Relaxed structures: Cmc21 Ca3Ti2O7(110) on Pnna BiNbO4(010)

1 cell of Ca3Ti2O7(110) on 2 of BiNbO4(010), with [001] along [100]; the film is strained by +4.5% and −1.1% in the plane and −0.8% along its normal. The learned potential PET-MAD placed the film on the substrate, for up to three pairs of terminations. DFT then relaxed up to 6 Å on each side of the interface, with the rest of the substrate held and the rest of the film rigid, and the same atoms of each slab alone.

The interface (16 Bi, 24 Ca, 16 Nb, 120 O and 16 Ti atoms), relaxed in r2SCAN+rVV10:
192
Lattice="0 5.6805 0 -9.9596 0 0 0 0 57.6" pbc="T T F"
Bi -6.38 4.158 6.693
Bi -1.4 4.158 6.693
O -5.592 2.336 7.269
O -0.612 2.336 7.269
O -9.667 5.044 7.413
O -4.688 5.044 7.413
O -7.495 0.698 8.472
O -2.515 0.698 8.472
O -7.373 3.715 8.489
O -2.394 3.715 8.489
Nb -6.252 1.892 9.038
Nb -1.273 1.892 9.038
Nb -8.845 4.854 9.152
Nb -3.865 4.854 9.152
O -4.995 0.695 9.821
O -0.015 0.695 9.821
O -9.892 3.488 9.792
O -4.912 3.488 9.792
O -7.07 2.359 10.808
O -2.091 2.359 10.808
O -7.924 5.189 10.909
O -2.944 5.189 10.909
Bi -8.591 1.42 12.002
Bi -3.611 1.42 12.002
Bi -6.349 4.26 12.002
Bi -1.369 4.26 12.002
O -7.052 0.469 13.156
O -2.073 0.469 13.156
O -7.887 3.31 13.156
O -2.907 3.31 13.156
O -9.935 2.041 14.25
O -4.955 2.041 14.25
O -5.005 4.881 14.25
O -0.025 4.881 14.25
Nb -6.225 0.859 14.92
Nb -1.245 0.859 14.92
Nb -8.715 3.699 14.92
Nb -3.735 3.699 14.92
O -7.495 2.041 15.59
O -2.515 2.041 15.59
O -7.445 4.881 15.59
O -2.465 4.881 15.59
O -5.397 0.469 16.684
O -0.417 0.469 16.684
O -9.542 3.31 16.684
O -4.563 3.31 16.684
Bi -8.839 1.42 17.838
Bi -3.859 1.42 17.838
Bi -6.101 4.26 17.838
Bi -1.121 4.26 17.838
O -5.397 2.371 18.992
O -0.417 2.371 18.992
O -9.542 5.211 18.992
O -4.563 5.211 18.992
O -7.495 0.799 20.087
O -2.515 0.799 20.087
O -7.445 3.639 20.087
O -2.465 3.639 20.087
Nb -6.225 1.981 20.756
Nb -1.245 1.981 20.756
Nb -8.715 4.821 20.756
Nb -3.735 4.821 20.756
O -9.935 0.799 21.426
O -4.955 0.799 21.426
O -5.005 3.639 21.426
O -0.025 3.639 21.426
O -7.052 2.371 22.521
O -2.073 2.371 22.521
O -7.887 5.211 22.521
O -2.907 5.211 22.521
Bi -8.591 1.42 23.675
Bi -3.611 1.42 23.675
Bi -6.349 4.26 23.675
Bi -1.369 4.26 23.675
O -6.953 0.513 24.748
O -2.006 0.515 24.778
O -7.993 3.377 24.802
O -2.93 3.369 24.866
O -4.748 1.798 25.937
O -5.248 4.559 25.955
O -0.272 4.621 26.025
O -9.731 1.786 26.159
Nb -6.109 0.718 26.549
Nb -1.197 0.674 26.623
Nb -3.765 3.607 26.646
Nb -8.72 3.657 26.652
O -7.236 2.142 27.078
O -2.457 2.032 27.169
O -7.696 5.103 27.155
O -2.801 5.054 27.242
O -5.352 0.245 28.314
O -0.681 0.421 28.453
O -4.352 3.067 28.523
O -9.269 3.25 28.488
Bi -8.651 1.22 28.724
Bi -3.543 1.154 28.97
O -7.118 2.618 30.213
Ca -5.407 4.139 30.199
O -5.029 0.791 30.916
Ca -8.896 3.971 30.937
O -8.841 0.681 31.021
O -0.896 2.711 31.144
Ti -6.799 1.175 31.258
Ti -0.451 1.245 32.033
O -6.874 4.875 32.04
O -4.42 3.587 32.442
Ca -2.147 4.066 32.504
O -2.126 0.709 32.725
O -6.647 1.986 32.818
O -9.881 4.814 32.945
Ca -4.33 1.278 33.064
Ti -6.04 3.883 33.421
O -9.663 2.002 33.489
Ca -7.923 0.548 34.109
O -5.422 5.354 34.448
Ti -9.688 3.827 34.489
O -7.74 3.887 34.461
O -1.682 3.536 34.676
Ca -1.352 1.206 35.021
O -5.261 2.534 34.968
Ca -3.667 4.052 35.691
O -9.672 5.358 35.673
O -3.369 0.76 35.939
Ti -5.27 1.003 36.094
O -9.512 2.52 36.122
O -7.229 0.986 36.213
Ca -7.116 3.494 36.649
Ti -8.968 1 37.129
O -5.273 4.902 37.27
Ca -0.617 4.048 37.59
O -5.163 2.063 37.665
O -2.85 3.6 37.817
O -0.706 0.734 37.979
O -8.355 4.908 38.129
Ca -2.947 1.211 38.204
O -8.25 2.069 38.522
Ti -4.558 3.842 38.664
Ca -6.421 0.654 39.144
O -6.298 3.83 39.578
Ti -8.257 3.844 39.698
O -4 5.351 39.677
O -0.188 3.576 39.857
Ca -9.875 1.215 40.138
O -3.874 2.509 40.106
Ca -2.219 4.051 40.819
O -8.207 5.363 40.84
O -1.939 0.76 41.102
Ti -3.839 1.003 41.256
O -8.082 2.52 41.284
O -5.799 0.986 41.376
Ca -5.685 3.494 41.812
Ti -7.537 1 42.292
O -3.843 4.902 42.432
O -3.733 2.063 42.827
Ca -9.146 4.048 42.753
O -1.419 3.6 42.979
O -9.235 0.734 43.142
O -6.924 4.908 43.291
Ca -1.517 1.211 43.367
O -6.82 2.069 43.684
Ti -3.127 3.842 43.826
Ca -4.99 0.654 44.307
O -4.867 3.83 44.741
O -2.569 5.351 44.839
Ti -6.826 3.844 44.861
O -8.716 3.576 45.019
Ca -8.444 1.215 45.301
O -2.443 2.509 45.269
Ca -0.774 4.038 46.01
O -6.803 5.348 46.027
O -0.474 0.714 46.262
Ti -2.399 1.014 46.427
O -4.362 1.028 46.465
O -6.691 2.516 46.488
Ca -4.217 3.471 46.917
Ti -6.019 1.016 47.448
O -2.427 4.903 47.529
O -2.218 2.067 47.924
Ca -7.603 4.051 48.153
Ca -0.013 1.264 48.421
O -9.948 3.605 48.384
O -5.398 4.899 48.354
O -7.725 0.752 48.488
O -5.262 2.035 48.788
Ti -1.685 4.189 49.023
Ca -3.296 1.246 49.753
O -1.28 0.019 49.859
O -3.213 3.551 50.036
Ti -5.06 4.217 50.019
Ca -6.712 1.33 50.414
O -6.715 3.581 50.443
O -4.913 0.075 50.914

The strained slab of Cmc21 Ca3Ti2O7(110) alone (24 Ca, 56 O and 16 Ti atoms), relaxed in r2SCAN+rVV10:
96
Lattice="0 5.6805 0 -9.9596 0 0 0 0 34.56" pbc="T T F"
O -7.209 2.922 6.844
O -5.413 0.739 7.308
Ca -5.415 4.174 7.341
O -8.898 0.696 7.732
Ti -7.059 1.381 7.732
O -0.856 2.865 7.902
Ca -8.803 4.077 8.043
Ti -0.467 1.349 8.735
O -6.845 4.883 8.982
O -4.384 3.592 9.261
Ca -2.132 4.1 9.345
O -2.164 0.776 9.379
O -6.72 2.066 9.395
Ca -4.511 1.215 9.601
O -9.9 4.92 9.853
O -9.681 2.074 10.223
Ti -6.08 3.857 10.318
Ca -7.894 0.623 10.832
Ti -9.712 3.858 11.349
O -7.746 3.881 11.295
O -5.4 5.359 11.268
O -1.676 3.553 11.513
Ca -1.367 1.191 11.748
O -5.308 2.509 11.724
Ca -3.682 4.031 12.491
O -9.68 5.363 12.506
O -3.368 0.747 12.738
Ti -5.269 0.99 12.893
O -9.511 2.507 12.921
O -7.228 0.973 13.012
Ca -7.115 3.481 13.449
Ti -8.967 0.988 13.929
O -5.272 4.889 14.069
Ca -0.616 4.035 14.389
O -5.162 2.05 14.464
O -2.849 3.588 14.616
O -0.705 0.721 14.778
O -8.354 4.896 14.928
Ca -2.946 1.198 15.003
O -8.249 2.056 15.321
Ti -4.557 3.83 15.463
Ca -6.42 0.642 15.944
O -6.296 3.817 16.378
Ti -8.256 3.832 16.498
O -3.999 5.338 16.476
O -0.186 3.564 16.656
Ca -9.874 1.202 16.937
O -3.873 2.496 16.905
Ca -2.217 4.038 17.618
O -8.206 5.35 17.64
O -1.937 0.747 17.901
Ti -3.838 0.99 18.056
O -8.08 2.507 18.083
O -5.798 0.973 18.175
Ca -5.684 3.481 18.611
Ti -7.536 0.988 19.091
O -3.841 4.889 19.231
O -3.731 2.05 19.627
Ca -9.145 4.035 19.552
O -1.418 3.588 19.779
O -9.234 0.721 19.941
O -6.923 4.896 20.091
Ca -1.515 1.198 20.166
O -6.818 2.056 20.484
Ti -3.126 3.83 20.625
Ca -4.989 0.642 21.106
O -4.866 3.817 21.54
O -2.568 5.338 21.638
Ti -6.825 3.832 21.66
O -8.715 3.564 21.818
Ca -8.443 1.202 22.1
O -2.442 2.496 22.068
Ca -0.773 4.025 22.809
O -6.802 5.336 22.827
O -0.472 0.701 23.061
Ti -2.398 1.002 23.226
O -4.361 1.015 23.264
O -6.69 2.503 23.288
Ca -4.216 3.458 23.716
Ti -6.018 1.004 24.247
O -2.426 4.891 24.328
O -2.217 2.054 24.723
Ca -7.601 4.038 24.953
Ca -0.011 1.251 25.22
O -9.946 3.593 25.184
O -5.396 4.886 25.153
O -7.724 0.739 25.288
O -5.261 2.022 25.587
Ti -1.683 4.176 25.822
Ca -3.295 1.234 26.552
O -1.279 0.007 26.659
O -3.212 3.538 26.836
Ti -5.059 4.204 26.818
Ca -6.711 1.317 27.213
O -6.714 3.569 27.242
O -4.912 0.063 27.713
